Relaxed surfaces of Si3Ca8As2Rb2 (R-3m)

Miller indices refer to the conventional cell with roughly a = 5.1 Å, c = 66.1 Å. A slab's termination, or an adsorbate's site, needn't be the most stable one. Unless it was free, the lattice is the bulk crystal's, which may come from another functional.

A (0001) slab (2 As, 8 Ca, 2 Rb and 3 Si atoms), relaxed in r2SCAN:
15
Lattice="5.0787 0 0 -2.5393 4.3983 0 0 0 35.583" pbc="T T F"
Rb 0 0 7.912
As 2.539 1.466 9.707
Ca 0 2.932 10.536
Ca 2.539 1.466 12.663
Si 0 2.932 13.665
Ca 0 0 14.7
Ca 0 2.932 16.759
Si 0 0 17.791
Ca 2.539 1.466 18.824
Ca 0 0 20.883
Si 2.539 1.466 21.918
Ca 0 2.932 22.92
Ca 2.539 1.466 25.047
As 0 2.932 25.876
Rb 0 0 27.671

A (01-15) slab (6 As, 24 Ca, 6 Rb and 9 Si atoms), relaxed in r2SCAN:
45
Lattice="5.0787 0 0 2.5393 23.1217 0 0 0 26.5522" pbc="T T F"
Rb 2.539 4.111 7.091
Ca 2.539 14.736 8.127
Ca 5.079 0.128 8.155
Ca 5.079 19.059 8.155
Ca 5.079 10.357 8.356
As 5.079 2.898 8.955
As 2.539 9.132 9.141
Si 5.079 13.302 9.135
Si 2.539 17.609 9.129
Si 5.079 21.914 9.172
Rb 5.079 6.705 9.735
Ca 2.539 1.748 10.194
Ca 2.539 11.902 10.21
Ca 5.079 16.163 10.188
Ca 2.539 20.471 10.239
Ca 2.539 8.788 12.148
Rb 5.079 3.787 12.265
Ca 5.079 13.254 12.252
Ca 2.539 17.596 12.254
Ca 5.079 21.975 12.293
As 2.539 1.65 13.269
As 5.079 7.528 13.283
Si 2.539 11.781 13.253
Si 5.079 16.15 13.276
Si 2.539 20.518 13.299
Rb 2.539 5.391 14.287
Ca 5.079 10.325 14.259
Ca 2.539 14.703 14.299
Ca 5.079 19.045 14.3
Ca 5.079 0.39 14.404
Ca 2.539 11.829 16.313
Ca 2.539 20.398 16.342
Ca 5.079 7.43 16.359
Ca 5.079 16.136 16.364
Rb 2.539 2.473 16.817
As 5.079 0.045 17.411
Si 5.079 10.386 17.38
Si 2.539 14.69 17.423
Si 5.079 18.997 17.417
As 2.539 6.28 17.597
Ca 5.079 21.943 18.196
Ca 2.539 9.05 18.398
Ca 5.079 13.24 18.397
Ca 2.539 17.563 18.426
Rb 5.079 5.067 19.461
